Relaxed structures from a DFT study of these cases:
- an O vacancy with added H near the interface of amorphous Al2O3 on amorphous InGa3Zn2O8
- an O vacancy near the interface of amorphous Al2O3 on amorphous InGa3Zn2O8

They can include metastable forms and reference structures, such as a clean host or a free molecule. Learned potentials proposed many of the starting structures, and made any amorphous part.

A periodic cell (Al52Ga30HIn10O157Zn20, charge +2, net moment 1 μB), relaxed in HSE06:
270
Lattice="11 0 0 0 11 0 0 0 25.3497" pbc="T T T"
Ga 8.387 3.813 0.13
O 7.812 9.324 0.234
In 2.552 3.834 0.335
O 0.298 9.841 0.265
Zn 7.415 0.273 0.65
Zn 3.613 0.638 0.7
O 5.579 7.117 0.69
Ga 5.638 5.207 0.943
Ga 9.566 9.061 0.873
Ga 3.462 7.259 1.036
O 8.916 5.38 1.088
O 5.815 3.184 1.192
In 10.935 6.145 1.186
O 1.52 7.638 1.203
O 3.717 5.322 1.313
O 9.102 2.718 1.446
Zn 0.047 2.842 1.581
O 0.422 0.95 1.67
O 2.99 2.313 1.715
O 3.308 10.089 1.81
Zn 1.47 9.6 1.867
O 8.974 10.478 2.113
O 6.303 0.412 2.257
O 9.84 7.758 2.277
O 0.673 4.486 2.368
Zn 8.273 6.388 2.639
Ga 6.062 2.166 2.66
O 5.96 5.455 2.846
O 3.933 7.72 2.82
Ga 10.322 0.336 3
Zn 8.857 3.582 3.068
O 7.225 7.926 3.135
Zn 4.238 4.626 3.266
In 7.272 9.948 3.422
Ga 2.802 2.014 3.497
Ga 5.606 7.212 3.458
Ga 3.859 9.891 3.526
O 0.372 9.803 3.558
O 7.344 2.584 3.93
O 4.63 2.677 3.863
Ga 10.608 8.097 3.93
O 0.878 6.78 3.993
Ga 1.099 4.889 4.1
O 8.982 5.181 4.059
O 2.882 0.377 4.205
O 10.004 1.738 4.157
Zn 2.735 7.171 4.356
O 5.433 9.716 4.423
O 1.674 2.951 4.593
O 3.002 5.212 4.643
O 8.514 10.626 4.964
Ga 8.301 1.463 5.108
O 2.969 8.931 5.071
Zn 1.562 10.316 5.096
O 5.168 7.224 5.285
Ga 5.479 2.621 5.551
O 9.888 8.035 5.601
Zn 10.884 2.701 5.705
In 8.141 4.632 5.812
O 6.13 4.293 5.873
O 0.41 4.706 5.856
Ga 4.628 8.869 6.047
O 6.608 1.25 6.059
O 8.95 2.73 6.377
Zn 4.945 5.729 6.355
In 2.373 3.955 6.493
Zn 10.618 6.403 6.512
O 0.495 10.371 6.649
In 8.955 9.554 6.719
O 4.045 2.646 6.751
O 4.483 10.518 6.994
O 6.938 9.215 7.29
Ga 6.256 10.928 7.331
O 1.007 2.505 7.448
O 8.873 5.761 7.354
O 1.157 7.144 7.47
O 3.509 5.307 7.682
Ga 0.725 8.857 7.745
Zn 1.481 0.611 7.754
O 4.197 8.136 7.885
H 7.109 5.717 7.968
O 8.768 0.263 8.101
O 6.164 5.925 8.096
Ga 4.405 2.008 8.425
In 8.06 2.26 8.386
O 10.003 8.884 8.466
O 6.077 1.266 8.683
Zn 2.668 7.008 8.735
Ga 3.818 9.918 8.69
O 1.973 9.62 8.828
O 3.118 0.833 8.9
Ga 4.764 5.063 9.044
In 6.059 7.995 9.014
Zn 9.269 5.185 9.093
Ga 0.396 2.772 9.211
O 9.661 3.327 9.47
O 0.204 0.931 9.678
O 4.452 3.384 9.697
O 5.39 9.852 9.73
Ga 9.535 0.013 9.805
O 1.607 3.996 9.879
O 7.739 7.381 10.001
Ga 9.442 8.016 9.986
O 4.613 6.521 10.104
O 10.112 6.347 10.333
Zn 1.86 0.097 10.37
Zn 6.278 0.397 10.581
O 8.203 1.135 10.558
O 1.946 7.033 10.64
Ga 3.013 3.342 10.933
O 9.766 9.564 11.015
In 0.72 5.456 11.272
O 2.923 9.83 11.299
O 2.391 1.739 11.536
In 9.156 2.636 11.743
Zn 7.798 6.343 11.762
Ga 4.38 6.426 11.93
Ga 2.128 8.348 11.944
O 5.28 1.097 12.09
O 10.942 3.634 12.079
O 8.136 4.481 12.118
O 3.528 4.693 12.085
O 6.048 6.965 12.438
Zn 3.693 0.117 12.535
O 10.287 1.081 12.832
Ga 1.072 1.482 12.87
O 8.471 7.898 12.942
Ga 9.829 9.154 12.89
O 3.416 7.537 13.048
O 0.58 8.361 13.034
O 0.677 5.684 13.349
O 1.993 0.019 13.534
Ga 6.178 1.883 13.454
O 8.023 2.127 13.621
Ga 6.734 8.285 13.589
O 5.987 3.696 13.692
Zn 4.114 4.132 13.819
Al 7.812 4.129 13.835
O 6.537 10.078 13.808
Al 0.15 4.093 13.882
O 1.37 2.805 14.034
Al 0.705 7.106 14.332
O 9.703 10.057 14.477
Ga 9.426 0.967 14.609
O 9.516 4.043 14.591
O 7.496 5.643 14.796
Al 3.735 7.54 14.908
O 4.2 5.737 15.02
O 5.776 7.639 15.122
O 3.417 9.338 15.138
O 5.513 1.388 15.15
Al 2.046 10.483 15.192
O 2.088 6.848 15.332
O 10.323 7.309 15.361
Al 6.47 10.868 15.356
O 3.307 3.455 15.534
Al 5.879 5.816 15.639
Al 1.494 2.534 15.826
O 0.834 4.315 15.847
Al 8.765 6.521 15.764
O 8.063 0.407 15.928
O 10.556 1.935 15.868
Al 2.532 5.157 15.869
Al 9.969 9.021 15.986
O 2.319 0.982 16.057
O 8.28 8.25 16.099
O 0.709 9.663 16.051
Al 4.809 2.725 16.201
Al 9.838 3.581 16.384
O 5.845 4.154 16.491
O 5.773 9.82 16.561
Al 6.626 8.234 16.765
Al 4.112 9.38 16.788
O 9.039 5.197 16.939
O 8.148 2.892 16.966
O 4.082 7.656 17.013
O 6.749 6.391 17.183
Al 7.37 4.441 17.368
Al 8.038 1.235 17.497
O 2.638 5.311 17.61
O 4.379 1.963 17.685
O 2.938 10.222 17.659
O 1.618 2.59 17.772
Al 1.193 9.638 17.785
Al 2.753 1.049 17.927
O 10.261 9.137 18.101
O 10.406 3.49 18.193
Al 2.919 6.982 18.154
O 6.617 0.63 18.348
O 1.471 7.976 18.256
Al 1.278 4.348 18.359
O 9.448 0.842 18.489
Al 0.008 1.826 18.547
O 6.929 8.541 18.49
O 0.974 0.231 18.589
O 0.214 5.742 18.611
Al 7.339 6.842 18.948
Al 9.555 5.07 18.951
Al 10.834 7.447 18.971
O 7.592 4.792 19.088
O 9.084 6.873 19.088
Al 5.216 1.557 19.221
Al 9.551 10.273 19.345
Al 6.468 10.071 19.403
O 4.806 9.361 19.64
O 3.478 0.945 19.682
O 3.556 6.803 19.769
O 6.05 2.91 20.133
O 2.004 4.243 20.059
O 6.054 6.445 20.108
O 8.06 10.095 20.229
O 0.572 1.905 20.258
Al 1.081 0.156 20.481
Al 6.238 4.698 20.512
O 5.8 0.46 20.632
Al 4.998 7.84 20.629
O 2.193 9.744 20.598
O 9.879 4.688 20.67
O 0.266 7.497 20.692
Al 3.869 10.473 20.671
Al 3.046 5.499 20.814
O 10.537 10.325 20.773
Al 1.436 3.029 21.23
O 4.466 4.595 21.389
Al 6.663 1.812 21.465
Al 0.145 5.812 21.526
Al 1.822 8.139 21.522
O 6.335 8.607 21.604
O 8.34 2.31 21.949
O 1.9 6.252 21.913
O 3.681 8.187 21.885
Al 7.713 9.561 21.884
O 7.282 4.849 22.016
Al 8.959 4.171 22.109
O 1.101 0.389 22.287
O 2.789 2.426 22.258
O 0.561 4.001 22.365
O 4.017 10.915 22.482
Al 4.236 3.367 22.634
Al 10.73 10.144 22.58
O 9.198 9.029 22.711
O 5.711 2.418 22.841
O 9.889 5.993 22.78
O 7.211 0.065 22.87
Al 2.585 0.796 23.035
O 0.924 8.804 23.043
Al 8.544 1.332 23.44
Al 6.661 5.743 23.413
O 5.095 6.374 23.434
Al 9.331 7.441 23.521
Al 4.277 7.878 23.48
Al 5.475 10.775 23.508
O 10.042 0.444 23.875
O 9.37 3.69 23.879
Al 0.123 3.949 24.021
O 7.66 7.084 24.023
O 5.43 9.119 24.151
O 4.138 3.474 24.404
O 2.208 0.504 24.699
Al 5.782 2.572 24.742
O 2.97 7.926 24.673
O 7.584 1.907 24.833
O 6.714 4.544 24.788
Al 1.142 8.334 24.773
O 5.222 0.821 24.93
O 0.659 2.567 25.002
O 0.994 5.113 25.013
O 10.339 7.665 24.974
Al 6.622 8.145 25.027
Al 0.48 0.701 25.169

A periodic cell (Al52Ga30In10O158Zn20), relaxed in r2SCAN:
270
Lattice="11 0 0 0 11 0 0 0 25.3497" pbc="T T T"
Ga 8.388 3.871 0.182
O 7.888 9.391 0.22
O 0.33 9.903 0.282
In 2.551 3.91 0.424
Zn 7.616 0.365 0.701
Zn 3.636 0.654 0.697
O 5.604 7.201 0.686
Ga 5.582 5.246 0.947
Ga 9.621 9.098 0.893
Ga 3.506 7.351 1.021
O 8.989 5.432 1.08
O 5.819 3.201 1.203
O 3.721 5.459 1.2
In 0.009 6.192 1.205
O 1.564 7.72 1.198
O 9.046 2.758 1.523
Zn 10.991 2.875 1.648
O 3.02 2.288 1.667
O 0.43 0.993 1.76
O 3.357 10.076 1.764
Zn 1.497 9.681 1.905
O 9.045 10.559 2.109
O 6.323 0.383 2.167
O 0.817 4.484 2.295
O 9.885 7.792 2.276
Ga 6.057 2.116 2.634
Zn 8.315 6.364 2.67
O 6.042 5.513 2.79
O 3.994 7.788 2.837
Ga 10.348 0.379 3.139
O 7.298 7.969 3.054
Zn 8.814 3.566 3.208
Ga 2.818 2.001 3.446
Ga 5.683 7.268 3.428
In 7.339 9.992 3.391
Ga 3.92 9.861 3.498
O 0.425 9.825 3.603
Zn 4.69 4.572 3.754
O 7.295 2.518 3.949
O 4.641 2.558 3.863
O 0.946 6.75 3.87
Ga 10.684 8.089 3.921
Ga 1.237 4.854 4.057
O 2.907 0.345 4.152
O 9.977 1.85 4.244
O 8.841 5.186 4.161
Zn 2.749 7.22 4.316
O 5.513 9.751 4.394
O 1.757 2.994 4.543
O 3.12 5.288 4.708
O 8.611 10.668 4.93
O 3.109 8.911 5.122
Zn 1.683 10.283 5.147
Ga 8.258 1.495 5.206
O 5.425 7.211 5.301
O 5.81 4.37 5.543
Ga 5.43 2.528 5.597
O 9.98 7.998 5.587
Zn 10.689 2.883 5.795
O 0.444 4.718 5.784
In 7.84 4.835 5.96
Ga 4.877 8.884 6.048
O 6.598 1.215 6.13
Zn 4.591 5.831 6.241
O 8.748 2.854 6.49
In 2.333 3.882 6.531
Zn 10.619 6.327 6.54
In 8.936 9.449 6.643
O 0.552 10.325 6.658
O 3.984 2.535 6.77
O 4.607 10.493 7.053
O 6.896 9.077 7.18
O 8.931 5.862 7.34
O 0.882 2.513 7.418
O 1.172 7.087 7.452
Ga 6.418 10.887 7.485
Zn 1.43 0.664 7.673
O 3.498 5.255 7.718
Ga 0.746 8.807 7.739
O 4.314 8.008 7.838
O 8.506 0.18 8.022
O 6.397 4.475 8.002
Ga 4.347 1.847 8.429
In 8.018 2.277 8.491
O 10.013 9.007 8.512
Zn 2.706 6.977 8.696
Ga 3.842 9.808 8.656
O 3.026 0.667 8.842
O 6.072 1.282 8.755
O 2.054 9.297 8.922
Ga 4.83 4.79 8.973
In 6.124 7.92 9.015
Ga 0.322 2.737 9.212
O 7.196 4.165 9.233
Zn 8.92 5.258 9.158
O 9.624 3.302 9.516
O 0.149 0.826 9.572
O 4.325 3.194 9.713
O 5.442 9.794 9.714
Ga 9.483 10.874 9.689
O 1.581 3.935 9.839
O 7.825 7.192 9.919
O 4.92 6.296 9.971
Ga 9.512 7.948 9.971
O 10.27 6.314 10.184
Zn 1.774 10.944 10.295
O 8.199 1.064 10.518
Zn 6.274 0.355 10.611
O 2.312 6.891 10.742
Ga 2.945 3.255 10.933
O 9.718 9.498 11.029
In 0.776 5.403 11.222
O 2.935 9.818 11.305
O 2.32 1.634 11.495
In 9.145 2.61 11.686
Zn 7.651 6.277 11.732
Ga 4.225 6.427 11.731
Ga 2.153 8.348 11.977
O 5.242 1.101 12.081
O 10.959 3.572 12.067
O 8.163 4.478 12.133
O 3.469 4.646 12.051
O 5.929 7.008 12.329
Zn 3.63 0.165 12.501
O 10.234 1.044 12.831
Ga 1.018 1.438 12.837
O 8.409 7.831 12.947
Ga 9.773 9.096 12.878
O 0.561 8.311 12.995
O 3.418 7.515 13.072
O 0.71 5.639 13.323
Ga 6.151 1.892 13.433
Ga 6.655 8.269 13.515
O 1.942 10.975 13.528
O 8.001 2.126 13.624
O 5.974 3.705 13.697
Al 0.154 4.054 13.843
Al 7.82 4.102 13.832
Zn 4.104 4.164 13.775
O 6.529 10.068 13.777
O 1.356 2.748 14.024
Al 0.718 7.066 14.298
O 9.694 10.017 14.466
Ga 9.417 0.942 14.598
O 9.529 4.032 14.586
O 7.489 5.618 14.791
Al 3.737 7.525 14.889
O 4.192 5.72 15.037
O 5.506 1.38 15.143
O 5.772 7.623 15.101
O 3.409 9.325 15.148
Al 2.037 10.467 15.183
O 2.082 6.84 15.34
O 10.335 7.286 15.328
Al 6.463 10.858 15.324
O 3.298 3.441 15.515
Al 5.875 5.8 15.633
Al 8.775 6.503 15.723
Al 1.503 2.514 15.81
O 0.834 4.294 15.845
O 8.059 0.387 15.917
O 10.554 1.911 15.882
Al 2.531 5.143 15.863
Al 9.975 8.997 15.965
O 2.328 0.962 16.056
O 8.295 8.223 16.11
O 0.703 9.656 16.061
Al 4.804 2.719 16.182
Al 9.851 3.58 16.374
O 5.841 4.141 16.498
O 5.776 9.812 16.54
Al 6.63 8.225 16.747
Al 4.114 9.374 16.791
O 9.04 5.198 16.928
O 8.151 2.886 16.954
O 4.102 7.651 17.028
O 6.734 6.384 17.184
Al 7.371 4.435 17.366
Al 8.036 1.227 17.482
O 2.648 5.3 17.61
O 4.379 1.965 17.679
O 2.948 10.216 17.678
O 1.624 2.588 17.768
Al 1.199 9.635 17.794
Al 2.757 1.046 17.926
O 10.273 9.133 18.126
O 10.405 3.491 18.192
Al 2.93 6.973 18.153
O 6.614 0.631 18.338
O 1.482 7.969 18.252
Al 1.282 4.346 18.361
O 9.445 0.841 18.484
Al 0.006 1.826 18.534
O 6.937 8.55 18.476
O 0.977 0.236 18.585
O 0.215 5.746 18.595
Al 7.341 6.849 18.938
Al 9.556 5.072 18.952
Al 10.838 7.451 18.972
O 7.604 4.789 19.088
O 9.086 6.878 19.092
Al 5.218 1.57 19.221
Al 6.47 10.074 19.396
Al 9.555 10.277 19.353
O 4.808 9.365 19.634
O 3.472 0.957 19.687
O 3.554 6.807 19.775
O 6.06 2.915 20.133
O 1.994 4.255 20.07
O 6.053 6.448 20.093
O 0.568 1.924 20.248
O 8.061 10.11 20.229
Al 1.091 0.177 20.479
Al 6.242 4.706 20.523
O 5.795 0.466 20.626
Al 5.003 7.844 20.628
O 2.194 9.755 20.589
O 9.889 4.709 20.673
O 0.276 7.508 20.693
Al 3.876 10.481 20.679
Al 3.045 5.506 20.827
O 10.541 10.353 20.781
Al 1.425 3.038 21.246
O 4.471 4.606 21.384
Al 6.67 1.811 21.48
Al 0.148 5.83 21.545
Al 1.83 8.164 21.533
O 6.356 8.608 21.584
O 8.353 2.348 21.941
O 1.906 6.268 21.93
O 3.695 8.221 21.88
Al 7.717 9.586 21.891
O 7.289 4.886 22.025
Al 8.966 4.204 22.125
O 1.117 0.429 22.279
O 2.796 2.456 22.262
O 0.541 4.004 22.384
O 4.02 10.935 22.485
Al 10.736 10.191 22.596
Al 4.237 3.405 22.663
O 9.207 9.064 22.717
O 7.214 0.122 22.839
O 5.722 2.462 22.841
O 9.88 6.026 22.781
O 0.937 8.851 23.038
Al 2.595 0.83 23.052
Al 8.567 1.394 23.449
Al 6.675 5.784 23.434
O 5.101 6.401 23.397
Al 9.348 7.478 23.544
Al 4.316 7.924 23.477
Al 5.485 10.825 23.522
O 10.051 0.483 23.884
O 9.358 3.715 23.901
O 7.675 7.13 24.041
Al 0.121 3.967 24.054
O 5.488 9.161 24.131
O 4.133 3.515 24.423
O 3.001 8.025 24.646
O 2.199 0.541 24.708
O 7.595 1.942 24.841
Al 5.774 2.609 24.766
O 6.718 4.591 24.81
Al 1.181 8.402 24.78
O 5.19 0.879 24.901
O 1.006 5.169 24.976
O 10.384 7.716 24.97
O 0.611 2.595 25.059
Al 6.673 8.219 25.063
Al 0.491 0.752 25.233
